Relaxed surfaces of Ga5P3Se3 (Cc)

Miller indices refer to the conventional cell with roughly a = 7.7 Å, b = 23.1 Å, c = 6.7 Å, beta = 125.2°. A slab's termination, or an adsorbate's site, needn't be the most stable one. Unless it was free, the lattice is the bulk crystal's, which may come from another functional.

A (010) slab (10 Ga, 6 P and 6 Se atoms), relaxed in r2SCAN+rVV10:
22
Lattice="6.6554 0 0 -2.1913 6.2901 0 0 0 23.7073" pbc="T T F"
Se 5.609 0.874 6.931
Se 1.071 3.86 6.922
Ga 1.448 6.077 7.446
Se 4.507 3.905 8.817
Ga 6.603 0.058 8.932
Ga 2.17 3.188 8.92
P 2.185 0.824 8.958
Ga 3.282 0.045 10.914
P 5.51 0.823 10.886
Ga 5.524 3.181 10.908
P 1.088 3.973 10.872
Ga 6.62 0.036 12.799
P 2.184 0.828 12.835
Ga 2.186 3.19 12.794
P 4.414 3.969 12.822
P 1.09 3.969 14.749
Ga 3.266 0.043 14.787
Ga 5.507 3.203 14.775
Se 5.603 0.76 14.891
Ga 2.543 2.932 16.261
Se 2.167 0.715 16.785
Se 4.513 4.019 16.777
